Relaxed structures from a DFT study of these cases:
- HfCl4 adsorbed on a full inhibitor layer of acetic acid (bound by AcOH + OH* → C2H3O2* + H2O; 5.6 per nm²) on Cu2O(100) with 5.6 bridging OH per nm² (a model of copper's native oxide)
- the reaction [C2H3O2]* + HfCl4 → Cl* + [C2H3O2]HfCl3* at a full inhibitor layer of acetic acid (bound by AcOH + OH* → C2H3O2* + H2O; 5.6 per nm²) on Cu2O(100) with 5.6 bridging OH per nm² (a model of copper's native oxide)
- the reaction HfCl4 → HfCl3* + Cl* at a full inhibitor layer of acetic acid (bound by AcOH + OH* → C2H3O2* + H2O; 5.6 per nm²) on Cu2O(100) with 5.6 bridging OH per nm² (a model of copper's native oxide)
- HfCl4 adsorbed on a full inhibitor layer of acetic acid (bound by AcOH + OH* → C2H3O2* + H2O; 5.6 per nm²), less one molecule per cell, on Cu2O(100) with 5.6 bridging OH per nm² (a model of copper's native oxide)
- the reaction O-H* + HfCl4 → O-HfCl3* + HCl at a full inhibitor layer of acetic acid (bound by AcOH + OH* → C2H3O2* + H2O; 5.6 per nm²), less one molecule per cell, on Cu2O(100) with 5.6 bridging OH per nm² (a model of copper's native oxide)
- the reaction [C2H3O2]* + HfCl4 → Cl* + [C2H3O2]HfCl3* at a full inhibitor layer of acetic acid (bound by AcOH + OH* → C2H3O2* + H2O; 5.6 per nm²), less one molecule per cell, on Cu2O(100) with 5.6 bridging OH per nm² (a model of copper's native oxide)

They can include metastable forms and reference structures, such as a clean host or a free molecule. Learned potentials proposed many of the starting structures, and made any amorphous part.

A slab (C14Cl4Cu64H30HfO47), relaxed in r2SCAN+rVV10 with the first 56 atoms held:
160
Lattice="11.9648 0 0 0 11.9648 0 0 0 27.5" pbc="T T F"
H 2.984 0.804 6.008
H 8.967 0.816 6.012
H 5.975 3.802 6.002
H 11.955 3.81 6.005
H 2.991 6.791 6.003
H 8.97 6.787 6
H 5.982 9.79 6.003
H 11.963 9.783 6.015
O 5.976 2.989 6.521
O 11.957 2.994 6.521
O 2.989 5.976 6.522
O 8.971 5.975 6.521
O 5.98 8.975 6.521
O 11.962 8.967 6.53
O 2.984 11.954 6.526
O 8.966 11.963 6.525
Cu 1.565 0.014 7.71
Cu 4.402 0.014 7.711
Cu 7.549 0.019 7.711
Cu 10.384 0.017 7.71
Cu 1.411 3.013 7.706
Cu 4.558 3.011 7.706
Cu 7.394 3.013 7.707
Cu 10.54 3.014 7.707
Cu 1.57 6.001 7.706
Cu 4.406 5.999 7.708
Cu 7.552 5.999 7.706
Cu 10.388 6.001 7.708
Cu 1.416 8.988 7.714
Cu 4.563 8.997 7.706
Cu 7.397 8.995 7.708
Cu 10.542 8.988 7.713
O 5.975 0.001 8.656
O 2.984 2.989 8.651
O 8.967 2.991 8.653
O 5.98 5.982 8.652
O 11.962 5.983 8.652
O 2.992 8.972 8.655
O 8.968 8.971 8.656
O 11.957 11.963 8.655
Cu 2.983 1.487 9.713
Cu 5.978 1.505 9.71
Cu 8.969 1.488 9.714
Cu 11.959 1.503 9.708
Cu 2.985 4.491 9.708
Cu 5.98 4.481 9.716
Cu 8.97 4.493 9.71
Cu 11.96 4.482 9.714
Cu 2.989 7.469 9.715
Cu 5.978 7.486 9.708
Cu 8.969 7.469 9.718
Cu 11.961 7.485 9.71
Cu 2.986 10.476 9.71
Cu 5.977 10.463 9.717
Cu 8.969 10.476 9.71
Cu 11.958 10.46 9.715
O 6.026 2.999 10.814
O 11.879 2.992 10.786
O 2.967 5.976 10.775
O 8.982 5.977 10.778
O 0.028 8.969 10.787
O 5.998 8.972 10.783
O 3.029 11.959 10.807
O 8.942 11.957 10.802
Cu 1.426 2.886 11.815
Cu 4.475 2.939 11.805
Cu 1.463 6.014 11.818
Cu 4.469 6.03 11.817
Cu 7.493 5.975 11.84
Cu 1.53 9.031 11.835
Cu 7.477 9.013 11.842
Cu 10.498 9.064 11.836
Cu 10.45 11.945 11.848
Cu 4.525 0.148 11.868
Cu 7.504 2.925 11.915
Cu 10.415 2.9 11.899
Cu 10.455 6.012 11.858
Cu 4.565 9.076 11.904
Cu 1.564 11.934 11.921
Cu 7.536 0.045 12
O 2.951 2.751 12.817
O 5.978 6.056 12.851
O 11.952 6.066 12.904
O 3.035 9.115 12.877
O 8.983 9.149 12.854
O 11.962 11.929 12.888
O 5.987 0.276 12.971
O 8.966 2.747 13.014
Cu 2.717 4.384 13.675
Cu 9.033 4.469 13.674
Cu 2.873 7.492 13.715
Cu 9.021 7.536 13.739
Cu 11.847 4.443 13.764
Cu 5.515 4.555 13.831
Cu 9.23 0.994 13.862
Cu 0.007 1.469 13.93
Cu 6.191 7.528 13.948
Cu 11.827 7.574 13.929
Cu 11.754 10.455 13.949
Cu 2.725 1.454 14.136
Cu 8.515 10.427 14.107
Cu 5.508 10.845 14.065
Cu 2.537 10.314 14.172
Cu 6.697 1.276 14.364
O 2.616 5.938 14.721
O 9.003 6.004 14.817
O 11.879 3.004 14.963
O 11.599 8.997 15.084
Cl 4.835 3.304 15.416
O 6.447 8.257 15.618
O 5.036 9.996 15.616
O 9.626 0.617 15.753
O 2.674 0.966 15.919
O 7.389 2.093 15.902
O 2.049 10.784 15.869
O 8.291 10.801 15.913
H 8.331 1.87 16.007
C 8.413 5.8 15.959
C 2.761 6.131 16.044
O 7.694 4.788 16.061
C 11.506 3.306 16.216
C 5.72 9.112 16.209
H 2.286 4.057 16.393
C 11.581 9.135 16.422
C 9.003 11.702 16.438
O 11.015 4.394 16.452
O 3.16 7.203 16.452
C 2.334 11.851 16.481
H 11.679 6.994 16.68
H 8.985 7.698 16.753
H 11.649 1.274 16.881
C 2.308 5.009 16.921
O 11.289 10.194 16.929
C 8.688 6.708 17.093
C 11.844 2.281 17.246
C 0.017 7.914 17.185
Hf 6.647 3.376 17.344
H 1.295 5.245 17.257
H 1.11 7.921 17.25
H 0.95 2.364 17.448
H 9.508 6.244 17.651
H 7.816 6.755 17.742
C 5.64 9.063 17.699
H 2.957 4.942 17.791
C 9.023 11.774 17.929
H 4.824 8.382 17.957
C 2.245 11.805 17.974
H 6.56 8.664 18.12
H 5.428 10.052 18.098
H 11.287 2.48 18.158
H 11.572 7.952 18.192
H 8.083 0.262 18.259
H 9.85 0.415 18.285
Cl 5.56 5.301 18.259
H 9.082 10.769 18.339
H 2.934 11.04 18.335
H 1.237 11.49 18.252
H 2.498 0.797 18.42
Cl 5.371 1.713 18.448
Cl 8.574 3.275 18.689

A slab (C14Cu64H30O47), relaxed in r2SCAN+rVV10 with the first 56 atoms held:
155
Lattice="11.9648 0 0 0 11.9648 0 0 0 25" pbc="T T F"
H 2.984 0.804 6.008
H 8.967 0.816 6.012
H 5.975 3.802 6.002
H 11.955 3.81 6.005
H 2.991 6.791 6.003
H 8.97 6.787 6
H 5.982 9.79 6.003
H 11.963 9.783 6.015
O 5.976 2.989 6.521
O 11.957 2.994 6.521
O 2.989 5.976 6.522
O 8.971 5.975 6.521
O 5.98 8.975 6.521
O 11.962 8.967 6.53
O 2.984 11.954 6.526
O 8.966 11.963 6.525
Cu 1.565 0.014 7.71
Cu 4.402 0.014 7.711
Cu 7.549 0.019 7.712
Cu 10.384 0.017 7.71
Cu 1.411 3.013 7.706
Cu 4.558 3.011 7.706
Cu 7.394 3.013 7.707
Cu 10.54 3.014 7.707
Cu 1.57 6.001 7.707
Cu 4.406 5.999 7.708
Cu 7.552 5.999 7.706
Cu 10.388 6.001 7.708
Cu 1.416 8.988 7.714
Cu 4.563 8.997 7.707
Cu 7.397 8.995 7.708
Cu 10.542 8.988 7.713
O 5.975 0.001 8.656
O 2.984 2.989 8.651
O 8.967 2.991 8.653
O 5.98 5.982 8.652
O 11.962 5.983 8.652
O 2.992 8.972 8.655
O 8.968 8.971 8.656
O 11.957 11.963 8.655
Cu 2.983 1.487 9.713
Cu 5.978 1.505 9.71
Cu 8.969 1.488 9.714
Cu 11.959 1.503 9.708
Cu 2.985 4.491 9.708
Cu 5.98 4.481 9.716
Cu 8.97 4.493 9.71
Cu 11.96 4.482 9.714
Cu 2.989 7.469 9.715
Cu 5.978 7.486 9.708
Cu 8.969 7.469 9.718
Cu 11.961 7.485 9.71
Cu 2.986 10.476 9.71
Cu 5.977 10.463 9.717
Cu 8.969 10.476 9.71
Cu 11.958 10.46 9.715
O 0.072 2.994 10.786
O 5.945 2.992 10.784
O 2.953 5.971 10.776
O 9 5.973 10.786
O 5.95 8.973 10.809
O 11.928 8.973 10.804
O 3.003 11.961 10.79
O 8.966 11.961 10.789
Cu 7.47 2.907 11.804
Cu 10.529 2.927 11.819
Cu 4.452 5.968 11.822
Cu 7.49 5.956 11.829
Cu 1.522 2.87 11.902
Cu 4.478 2.88 11.884
Cu 1.495 5.981 11.878
Cu 10.481 5.954 11.871
Cu 1.468 8.943 11.864
Cu 7.444 8.914 11.875
Cu 4.462 8.961 11.896
Cu 10.412 8.957 11.859
Cu 4.454 11.928 11.925
Cu 7.51 11.916 11.905
Cu 1.519 11.952 11.867
Cu 10.418 11.956 11.914
O 9.001 2.728 12.797
O 5.964 6.001 12.839
O 5.996 0.009 12.933
O 0.009 0.061 12.904
O 0.01 6.002 12.943
O 8.926 8.924 12.935
O 2.951 8.96 12.927
O 3.005 2.66 12.963
Cu 2.96 10.796 13.615
Cu 9.01 10.754 13.633
Cu 8.978 4.335 13.692
Cu 3.046 4.301 13.784
Cu 5.982 4.418 13.777
Cu 8.97 7.338 13.843
Cu 3.019 7.381 13.827
Cu 6.067 1.57 13.908
Cu 11.914 4.442 13.885
Cu 11.776 7.551 13.895
Cu 11.602 10.536 13.899
Cu 9.091 1.34 14.041
Cu 11.934 1.526 13.987
Cu 6.105 7.442 13.987
Cu 3.091 1.323 14.248
Cu 5.469 10.792 14.229
O 3.064 5.823 14.849
O 8.987 5.782 14.879
O 6.036 3.04 15.002
O 11.492 9.028 14.972
O 11.925 3.013 15.069
O 2.101 10.684 15.374
O 8.233 10.738 15.426
H 6.835 3.196 15.538
O 6.304 8.147 15.667
O 9.063 0.809 15.825
O 5.088 10.028 15.851
O 3.048 0.651 15.979
C 8.564 5.503 16.115
C 3.278 5.875 16.172
C 2.504 11.496 16.247
C 8.551 11.675 16.205
C 5.694 9.029 16.335
C 11.579 9.176 16.304
C 11.731 3.273 16.374
O 8.109 4.407 16.386
H 4.31 4.036 16.483
H 2.561 3.894 16.551
H 11.787 7.049 16.621
O 11.544 4.412 16.746
O 3.372 6.942 16.741
H 8.767 7.577 16.672
C 3.4 4.535 16.833
H 1.277 8.007 16.845
O 11.239 10.213 16.833
H 11.174 1.279 16.91
C 0.195 7.997 17.016
C 8.765 6.587 17.127
H 0.896 1.698 17.213
C 11.835 2.074 17.261
H 9.735 6.401 17.596
C 2.329 11.13 17.689
C 8.293 11.503 17.671
C 5.692 8.868 17.825
H 2.735 10.13 17.844
H 7.217 11.397 17.825
H 3.434 4.653 17.912
H 7.994 6.517 17.89
H 1.259 11.082 17.909
H 8.779 10.587 18.008
H 5.085 7.994 18.068
H 0.004 8.066 18.084
H 8.663 0.389 18.236
H 6.71 8.684 18.168
H 11.59 2.348 18.284
H 5.283 9.748 18.314
H 2.82 11.847 18.342

A slab (C14Cu64H30O47), relaxed in r2SCAN+rVV10 with the first 56 atoms held:
155
Lattice="11.9648 0 0 0 11.9648 0 0 0 25" pbc="T T F"
H 2.984 0.804 6.008
H 8.967 0.816 6.012
H 5.975 3.802 6.002
H 11.955 3.81 6.005
H 2.991 6.791 6.003
H 8.97 6.787 6
H 5.982 9.79 6.003
H 11.963 9.783 6.015
O 5.976 2.989 6.521
O 11.957 2.994 6.521
O 2.989 5.976 6.522
O 8.971 5.975 6.521
O 5.98 8.975 6.521
O 11.962 8.967 6.53
O 2.984 11.954 6.526
O 8.966 11.963 6.525
Cu 1.565 0.014 7.71
Cu 4.402 0.014 7.711
Cu 7.549 0.019 7.712
Cu 10.384 0.017 7.71
Cu 1.411 3.013 7.706
Cu 4.558 3.011 7.706
Cu 7.394 3.013 7.707
Cu 10.54 3.014 7.707
Cu 1.57 6.001 7.707
Cu 4.406 5.999 7.708
Cu 7.552 5.999 7.706
Cu 10.388 6.001 7.708
Cu 1.416 8.988 7.714
Cu 4.563 8.997 7.707
Cu 7.397 8.995 7.708
Cu 10.542 8.988 7.713
O 5.975 0.001 8.656
O 2.984 2.989 8.651
O 8.967 2.991 8.653
O 5.98 5.982 8.652
O 11.962 5.983 8.652
O 2.992 8.972 8.655
O 8.968 8.971 8.656
O 11.957 11.963 8.655
Cu 2.983 1.487 9.713
Cu 5.978 1.505 9.71
Cu 8.969 1.488 9.714
Cu 11.959 1.503 9.708
Cu 2.985 4.491 9.708
Cu 5.98 4.481 9.716
Cu 8.97 4.493 9.71
Cu 11.96 4.482 9.714
Cu 2.989 7.469 9.715
Cu 5.978 7.486 9.708
Cu 8.969 7.469 9.718
Cu 11.961 7.485 9.71
Cu 2.986 10.476 9.71
Cu 5.977 10.463 9.717
Cu 8.969 10.476 9.71
Cu 11.958 10.46 9.715
O 0.075 2.993 10.786
O 5.94 2.992 10.783
O 2.952 5.971 10.776
O 9.002 5.973 10.786
O 5.952 8.973 10.809
O 11.93 8.973 10.805
O 3.002 11.961 10.79
O 8.965 11.961 10.79
Cu 7.466 2.914 11.8
Cu 10.53 2.932 11.816
Cu 4.451 5.965 11.821
Cu 7.492 5.955 11.828
Cu 1.523 2.868 11.906
Cu 4.476 2.88 11.887
Cu 1.496 5.982 11.88
Cu 10.483 5.957 11.871
Cu 1.468 8.945 11.866
Cu 7.444 8.916 11.877
Cu 4.465 8.961 11.898
Cu 10.415 8.959 11.861
Cu 4.452 11.93 11.925
Cu 7.513 11.919 11.91
Cu 1.517 11.951 11.867
Cu 10.414 11.955 11.92
O 8.999 2.742 12.791
O 5.964 5.994 12.836
O 5.995 0.01 12.932
O 0.008 0.058 12.905
O 0.012 6.003 12.945
O 8.928 8.931 12.936
O 2.953 8.964 12.926
O 3.004 2.661 12.968
Cu 2.96 10.798 13.615
Cu 8.981 4.345 13.691
Cu 9.002 10.752 13.65
Cu 3.052 4.303 13.787
Cu 5.988 4.414 13.778
Cu 8.976 7.343 13.842
Cu 3.027 7.385 13.826
Cu 6.076 1.568 13.912
Cu 11.905 4.445 13.887
Cu 11.78 7.552 13.897
Cu 11.604 10.535 13.901
Cu 9.09 1.338 14.02
Cu 11.933 1.525 13.985
Cu 6.109 7.44 13.976
Cu 5.47 10.792 14.227
Cu 3.098 1.324 14.252
O 3.071 5.827 14.849
O 8.996 5.789 14.881
O 6.048 3.038 15.005
O 11.5 9.028 14.977
O 11.912 3.013 15.068
O 2.11 10.686 15.379
H 6.847 3.199 15.54
O 8.25 10.756 15.454
O 6.33 8.152 15.652
O 9.08 0.833 15.813
O 5.098 10.021 15.848
O 3.069 0.648 15.981
C 8.572 5.515 16.118
C 3.3 5.882 16.169
C 8.576 11.704 16.216
C 5.717 9.027 16.326
C 11.602 9.175 16.308
C 2.523 11.494 16.252
C 11.753 3.268 16.377
O 8.105 4.424 16.391
H 4.323 4.038 16.484
H 2.572 3.907 16.557
H 11.821 7.049 16.619
O 3.41 6.95 16.734
H 8.787 7.588 16.674
O 11.584 4.407 16.758
C 3.416 4.543 16.834
H 1.309 8.012 16.834
O 11.266 10.212 16.842
H 11.218 1.264 16.905
C 0.229 7.997 17.013
C 8.789 6.597 17.128
H 0.935 1.702 17.208
C 11.869 2.065 17.258
H 9.765 6.41 17.583
C 2.359 11.125 17.694
C 8.354 11.548 17.69
C 5.732 8.865 17.816
H 2.773 10.126 17.844
H 3.454 4.666 17.913
H 8.028 6.529 17.902
H 1.292 11.07 17.921
H 7.311 11.286 17.869
H 8.979 10.725 18.042
H 5.148 7.978 18.063
H 0.047 8.063 18.084
H 6.757 8.704 18.149
H 8.608 0.495 18.222
H 11.623 2.332 18.283
H 5.307 9.735 18.309
H 2.851 11.843 18.345

A slab (C14Cl3Cu64H29HfO47), relaxed in r2SCAN+rVV10 with the first 56 atoms held:
158
Lattice="11.9648 0 0 0 11.9648 0 0 0 27.5" pbc="T T F"
H 2.984 0.804 6.008
H 8.967 0.816 6.012
H 5.975 3.802 6.002
H 11.955 3.81 6.005
H 2.991 6.791 6.003
H 8.97 6.787 6
H 5.982 9.79 6.003
H 11.963 9.783 6.015
O 5.976 2.989 6.521
O 11.957 2.994 6.521
O 2.989 5.976 6.522
O 8.971 5.975 6.521
O 5.98 8.975 6.521
O 11.962 8.967 6.53
O 2.984 11.954 6.526
O 8.966 11.963 6.525
Cu 1.565 0.014 7.71
Cu 4.402 0.014 7.711
Cu 7.549 0.019 7.711
Cu 10.384 0.017 7.71
Cu 1.411 3.013 7.706
Cu 4.558 3.011 7.706
Cu 7.394 3.013 7.707
Cu 10.54 3.014 7.707
Cu 1.57 6.001 7.706
Cu 4.406 5.999 7.708
Cu 7.552 5.999 7.706
Cu 10.388 6.001 7.708
Cu 1.416 8.988 7.714
Cu 4.563 8.997 7.706
Cu 7.397 8.995 7.708
Cu 10.542 8.988 7.713
O 5.975 0.001 8.656
O 2.984 2.989 8.651
O 8.967 2.991 8.653
O 5.98 5.982 8.652
O 11.962 5.983 8.652
O 2.992 8.972 8.655
O 8.968 8.971 8.656
O 11.957 11.963 8.655
Cu 2.983 1.487 9.713
Cu 5.978 1.505 9.71
Cu 8.969 1.488 9.714
Cu 11.959 1.503 9.708
Cu 2.985 4.491 9.708
Cu 5.98 4.481 9.716
Cu 8.97 4.493 9.71
Cu 11.96 4.482 9.714
Cu 2.989 7.469 9.715
Cu 5.978 7.486 9.708
Cu 8.969 7.469 9.718
Cu 11.961 7.485 9.71
Cu 2.986 10.476 9.71
Cu 5.977 10.463 9.717
Cu 8.969 10.476 9.71
Cu 11.958 10.46 9.715
O 0.098 2.994 10.782
O 5.967 2.991 10.787
O 3.013 5.97 10.782
O 8.988 5.977 10.79
O 5.988 8.968 10.806
O 11.9 8.971 10.805
O 2.938 11.963 10.781
O 8.919 11.961 10.79
Cu 7.509 2.892 11.788
Cu 10.557 2.889 11.811
Cu 10.492 5.966 11.848
Cu 1.455 8.949 11.843
Cu 4.465 8.956 11.839
Cu 10.372 0.003 11.903
Cu 1.552 2.896 11.898
Cu 4.516 2.863 11.908
Cu 7.503 5.933 11.876
Cu 1.533 5.982 11.86
Cu 4.5 5.955 11.858
Cu 7.466 8.951 11.897
Cu 10.395 8.996 11.88
Cu 4.385 11.876 11.898
Cu 7.471 11.881 11.918
Cu 1.471 11.956 11.875
O 9.035 2.696 12.794
O 11.914 0.059 12.896
O 5.991 5.917 12.918
O 0.033 6.004 12.91
O 2.961 8.983 12.87
O 5.917 11.834 12.895
O 3.027 2.685 12.97
O 8.926 9.04 12.987
Cu 9.076 4.394 13.545
Cu 2.876 10.788 13.639
Cu 9.011 10.869 13.705
Cu 6.068 1.455 13.816
Cu 2.989 4.296 13.844
Cu 6.154 4.305 13.804
Cu 3.069 7.402 13.771
Cu 9.016 7.426 13.848
Cu 11.888 4.45 13.867
Cu 11.811 7.541 13.886
Cu 11.642 10.526 13.899
Cu 11.889 1.525 13.971
Cu 8.71 1.397 14.109
Cu 6.212 7.328 14.083
Cu 2.769 1.368 14.247
Cu 5.424 10.666 14.208
O 9.144 5.824 14.825
O 3.024 5.858 14.826
O 6.368 2.871 14.914
O 11.804 3.014 15.043
O 11.543 9.014 14.968
O 2.159 10.569 15.428
O 8.556 10.885 15.567
O 6.478 8.121 15.713
O 5.097 9.89 15.824
O 2.536 0.739 15.96
O 8.342 1.087 16.01
C 8.799 5.393 16
O 8.496 4.185 16.099
C 2.971 6.078 16.153
C 11.523 3.207 16.342
C 5.765 8.956 16.349
C 11.563 9.2 16.298
C 2.319 11.49 16.272
C 8.434 11.809 16.393
H 11.261 1.087 16.647
H 2.874 3.965 16.584
O 3.192 7.193 16.579
H 11.614 7.068 16.651
Hf 6.975 2.814 16.817
O 11.317 4.331 16.752
O 11.306 10.289 16.766
H 9.033 7.331 16.865
H 1.438 4.926 16.993
C 2.532 4.92 16.986
C -0.001 8.001 17.096
H 1.094 7.97 17.104
C 11.567 1.981 17.193
C 8.803 6.31 17.159
Cl 5.421 1.123 17.45
Cl 5.706 4.733 17.437
H 0.644 1.832 17.494
H 7.824 6.261 17.638
C 2.24 11.158 17.729
C 5.694 8.817 17.837
C 8.465 11.472 17.842
H 9.538 5.924 17.87
H 2.635 10.156 17.89
H 2.89 5.041 18.004
H 8.222 10.42 17.969
H 1.189 11.156 18.026
H 10.949 2.129 18.076
H 4.863 8.141 18.052
H 11.608 8.095 18.12
H 6.604 8.367 18.227
H 9.495 11.625 18.177
H 5.497 9.781 18.303
H 2.787 11.891 18.317
H 7.818 0.146 18.433
Cl 8.326 2.76 18.833

A slab (C14Cl4Cu64H30HfO47), relaxed in r2SCAN+rVV10 with the first 56 atoms held:
160
Lattice="11.9648 0 0 0 11.9648 0 0 0 27.5" pbc="T T F"
H 2.984 0.804 6.008
H 8.967 0.816 6.012
H 5.975 3.802 6.002
H 11.955 3.81 6.005
H 2.991 6.791 6.003
H 8.97 6.787 6
H 5.982 9.79 6.003
H 11.963 9.783 6.015
O 5.976 2.989 6.521
O 11.957 2.994 6.521
O 2.989 5.976 6.522
O 8.971 5.975 6.521
O 5.98 8.975 6.521
O 11.962 8.967 6.53
O 2.984 11.954 6.526
O 8.966 11.963 6.525
Cu 1.565 0.014 7.71
Cu 4.402 0.014 7.711
Cu 7.549 0.019 7.711
Cu 10.384 0.017 7.71
Cu 1.411 3.013 7.706
Cu 4.558 3.011 7.706
Cu 7.394 3.013 7.707
Cu 10.54 3.014 7.707
Cu 1.57 6.001 7.706
Cu 4.406 5.999 7.708
Cu 7.552 5.999 7.706
Cu 10.388 6.001 7.708
Cu 1.416 8.988 7.714
Cu 4.563 8.997 7.706
Cu 7.397 8.995 7.708
Cu 10.542 8.988 7.713
O 5.975 0.001 8.656
O 2.984 2.989 8.651
O 8.967 2.991 8.653
O 5.98 5.982 8.652
O 11.962 5.983 8.652
O 2.992 8.972 8.655
O 8.968 8.971 8.656
O 11.957 11.963 8.655
Cu 2.983 1.487 9.713
Cu 5.978 1.505 9.71
Cu 8.969 1.488 9.714
Cu 11.959 1.503 9.708
Cu 2.985 4.491 9.708
Cu 5.98 4.481 9.716
Cu 8.97 4.493 9.71
Cu 11.96 4.482 9.714
Cu 2.989 7.469 9.715
Cu 5.978 7.486 9.708
Cu 8.969 7.469 9.718
Cu 11.961 7.485 9.71
Cu 2.986 10.476 9.71
Cu 5.977 10.463 9.717
Cu 8.969 10.476 9.71
Cu 11.958 10.46 9.715
O 5.992 2.993 10.813
O 11.926 2.989 10.789
O 2.961 5.973 10.778
O 8.976 5.974 10.782
O 0.003 8.972 10.795
O 5.947 8.975 10.795
O 3.079 11.963 10.782
O 8.937 11.959 10.79
Cu 1.463 2.888 11.84
Cu 4.459 2.947 11.831
Cu 1.471 5.934 11.849
Cu 4.452 5.971 11.844
Cu 7.446 8.906 11.834
Cu 10.445 8.934 11.823
Cu 1.573 11.946 11.826
Cu 10.445 2.938 11.878
Cu 7.49 2.951 11.882
Cu 7.498 5.908 11.864
Cu 10.445 5.93 11.877
Cu 1.505 8.946 11.857
Cu 4.473 8.948 11.885
Cu 10.428 11.923 11.859
Cu 7.538 0.04 11.982
Cu 4.484 0.102 11.976
O 0.033 11.951 12.821
O 2.964 2.738 12.879
O 5.971 5.932 12.867
O 11.948 5.921 12.923
O 2.985 8.947 12.92
O 8.939 8.877 12.86
O 6.017 0.247 12.993
O 8.969 2.81 12.958
Cu 9.055 10.67 13.587
Cu 3 10.801 13.562
Cu 2.721 4.347 13.784
Cu 9.06 4.456 13.776
Cu 8.998 7.323 13.813
Cu 2.828 7.371 13.808
Cu 11.711 10.46 13.844
Cu 9.296 1.151 13.874
Cu 0.078 1.438 13.934
Cu 11.912 4.345 13.861
Cu 5.484 4.492 13.915
Cu 11.833 7.479 13.874
Cu 6.17 7.366 14.004
Cu 2.862 1.327 14.11
Cu 5.517 10.864 14.139
Cu 6.707 1.239 14.398
O 2.557 5.863 14.875
O 11.592 8.967 14.942
O 0.05 2.909 15.05
O 9.066 5.892 15.019
O 2.181 10.565 15.326
Cl 4.815 3.234 15.497
O 8.657 10.562 15.492
O 6.442 8.167 15.622
O 9.599 0.605 15.719
O 5.146 10 15.703
O 2.816 0.673 15.848
O 7.376 1.999 15.96
H 8.298 1.707 16.102
C 8.412 5.682 16.124
O 7.659 4.693 16.184
C 2.772 6.073 16.188
C 5.781 9.051 16.245
C 2.469 11.454 16.169
C 9.088 11.497 16.207
C 11.579 3.116 16.307
C 11.643 9.146 16.268
O 11.023 4.158 16.587
H 11.601 7.007 16.587
O 3.237 7.13 16.56
H 2.415 4.003 16.651
O 11.468 10.244 16.75
H 11.703 1.052 16.862
H 8.955 7.572 16.941
C 2.289 4.989 17.096
H 1.087 7.863 17.138
C 11.962 7.92 17.065
C 11.933 2.034 17.275
H 1.22 5.151 17.26
C 8.663 6.578 17.276
H 1.048 2.072 17.447
Hf 6.633 3.231 17.44
C 2.404 11.127 17.628
C 5.744 8.958 17.736
C 8.919 11.418 17.69
H 9.486 6.124 17.84
H 2.659 10.079 17.774
H 7.784 6.612 17.915
H 7.931 11.822 17.937
H 2.811 5.043 18.046
H 5.135 8.091 18.003
H 8.962 10.383 18.017
H 1.376 11.271 17.968
H 11.556 8.014 18.07
H 6.751 8.784 18.116
H 9.669 0.049 18.202
H 11.403 2.191 18.21
H 5.326 9.861 18.172
H 3.068 11.777 18.192
Cl 5.542 5.118 18.425
Cl 5.343 1.539 18.477
Cl 8.571 3.047 18.755
